Relaxed structures: Pm-3m LaCd(100) on Cmcm BaZnOS(010)

3 cells of LaCd(100) on 2 of BaZnOS(010), with [010] along [100]; the film is strained by +4.0% and +0.7% in the plane and −4.6% along its normal. The learned potential PET-MAD placed the film on the substrate, for up to three pairs of terminations. DFT then relaxed up to 6 Å on each side of the interface, with the rest of the substrate held and the rest of the film rigid, and the same atoms of each slab alone.

The interface (12 Ba, 9 Cd, 9 La, 12 O, 12 S and 12 Zn atoms), relaxed in r2SCAN+rVV10:
66
Lattice="3.932 0 0 0 12.1887 0 0 0 43.2" pbc="T T F"
S 1.965 1.525 7.075
S 1.965 7.619 7.075
Zn 3.93 1.521 8.243
Ba 1.967 4.568 8.243
Zn 3.93 7.616 8.243
Ba 1.967 10.662 8.243
O 3.928 3.073 9.537
O 3.929 6.058 9.526
O 3.928 9.168 9.537
O 3.929 12.152 9.526
Zn 0 4.57 10.825
Zn 0 10.664 10.825
Ba 1.97 1.526 10.881
Ba 1.97 7.62 10.881
S 1.966 4.571 12.02
S 1.966 10.665 12.02
S 0 1.524 13.472
S 0 7.618 13.472
Ba 0 4.571 14.584
Ba 0 10.665 14.584
Zn 1.966 1.524 14.692
Zn 1.966 7.618 14.692
O 1.966 0 15.956
O 1.966 3.047 15.956
O 1.966 6.094 15.956
O 1.966 9.142 15.956
Zn 1.966 4.571 17.22
Zn 1.966 10.665 17.22
Ba 0 1.524 17.327
Ba 0 7.618 17.327
S 0 4.571 18.439
S 0 10.665 18.439
S 1.965 1.563 19.904
S 1.965 7.58 19.903
Ba 1.965 4.571 21.037
Ba 1.965 10.665 20.956
Zn 3.93 1.565 21.119
Zn 3.93 7.577 21.119
O 3.93 0.006 22.316
O 3.93 9.136 22.316
O 3.93 3.068 22.442
O 3.93 6.074 22.441
Zn 3.93 10.665 23.542
Ba 1.964 1.485 23.719
Zn 3.93 4.572 23.743
Ba 1.964 7.657 23.719
S 1.963 10.665 24.709
S 1.964 4.57 25.071
La 3.929 10.663 26.914
La 3.931 2.917 27.108
La 3.926 6.22 27.1
Cd 1.963 0.599 28.597
Cd 1.962 8.536 28.592
Cd 1.962 4.576 29.242
La 3.928 10.665 30.597
La 3.928 2.44 30.735
La 3.928 6.709 30.738
Cd 1.962 0.511 32.63
Cd 1.962 4.574 32.63
Cd 1.962 8.637 32.63
La 3.923 2.531 34.519
La 3.923 6.594 34.519
La 3.923 10.657 34.519
Cd 1.959 0.499 36.248
Cd 1.959 4.562 36.248
Cd 1.959 8.625 36.248

The strained slab of Pm-3m LaCd(100) alone (9 Cd and 9 La atoms), relaxed in r2SCAN+rVV10:
18
Lattice="3.932 0 0 0 12.1887 0 0 0 22.4" pbc="T T F"
La 3.926 2.55 6.568
La 3.926 6.615 6.563
La 3.926 10.675 6.569
Cd 1.96 0.518 8.256
Cd 1.96 4.585 8.251
Cd 1.96 8.642 8.257
La 3.926 2.553 10.143
La 3.926 6.612 10.147
La 3.926 10.676 10.144
Cd 1.96 0.519 12.082
Cd 1.96 4.582 12.082
Cd 1.96 8.645 12.082
La 3.92 2.539 13.972
La 3.92 6.602 13.972
La 3.92 10.665 13.972
Cd 1.957 0.507 15.7
Cd 1.957 4.57 15.7
Cd 1.957 8.633 15.7

The interface (12 Ba, 9 Cd, 9 La, 12 O, 12 S and 12 Zn atoms), relaxed in r2SCAN+rVV10:
66
Lattice="3.932 0 0 0 12.1887 0 0 0 43.2" pbc="T T F"
S 1.965 1.525 7.415
S 1.965 7.619 7.415
Zn 3.93 1.521 8.583
Ba 1.967 4.568 8.583
Zn 3.93 7.616 8.583
Ba 1.967 10.662 8.583
O 3.928 3.073 9.877
O 3.929 6.058 9.866
O 3.928 9.168 9.877
O 3.929 12.152 9.866
Ba 1.97 1.526 11.221
Zn 0 4.57 11.165
Ba 1.97 7.62 11.221
Zn 0 10.664 11.165
S 1.966 4.571 12.361
S 1.966 10.665 12.361
S 0 1.524 13.813
S 0 7.618 13.813
Ba 0 4.571 14.925
Ba 0 10.665 14.925
Zn 1.966 1.524 15.032
Zn 1.966 7.618 15.032
O 1.966 0 16.296
O 1.966 3.047 16.296
O 1.966 6.094 16.296
O 1.966 9.142 16.296
Zn 1.966 4.571 17.56
Zn 1.966 10.665 17.56
Ba 0 1.524 17.668
Ba 0 7.618 17.668
S 0 4.571 18.779
S 0 10.665 18.779
S 1.967 1.523 20.244
S 1.966 7.617 20.216
Ba 1.966 4.571 21.334
Ba 1.966 10.662 21.334
Zn 0 7.616 21.424
Zn 0.001 1.522 21.46
O 0.001 0.001 22.733
O 0.001 3.04 22.735
O 0 6.085 22.681
O 0 9.145 22.683
Zn 0 4.588 23.979
Ba 1.966 7.616 24.011
Zn 0 10.644 23.978
Ba 1.968 1.522 24.054
S 1.966 4.626 25.21
S 1.966 10.606 25.209
Cd 0.01 0.08 26.963
Cd 0.01 2.962 26.964
Cd 0.006 7.612 27.033
La 1.973 5.409 28.229
La 1.973 9.817 28.222
La 1.98 1.519 29.12
Cd 0.01 7.616 30.239
Cd 0.011 3.76 30.519
Cd 0.011 11.464 30.514
La 1.977 1.521 32.356
La 1.977 5.584 32.356
La 1.977 9.647 32.356
Cd 0.013 3.547 34.276
Cd 0.013 7.61 34.276
Cd 0.013 11.672 34.276
La 1.979 1.513 35.928
La 1.979 5.576 35.928
La 1.979 9.638 35.928

The strained slab of Pm-3m LaCd(100) alone (9 Cd and 9 La atoms), relaxed in r2SCAN+rVV10:
18
Lattice="3.932 0 0 0 12.1887 0 0 0 22.4" pbc="T T F"
Cd 0.009 3.546 6.47
Cd 0.009 7.606 6.466
Cd 0.009 11.678 6.468
La 1.975 1.515 8.311
La 1.976 5.579 8.311
La 1.975 9.641 8.306
Cd 0.01 3.55 10.239
Cd 0.01 7.614 10.238
Cd 0.01 11.674 10.238
La 1.975 1.521 12.149
La 1.975 5.584 12.149
La 1.975 9.646 12.149
Cd 0.011 3.547 14.068
Cd 0.011 7.609 14.068
Cd 0.011 11.672 14.068
La 1.977 1.512 15.72
La 1.977 5.575 15.72
La 1.977 9.638 15.72
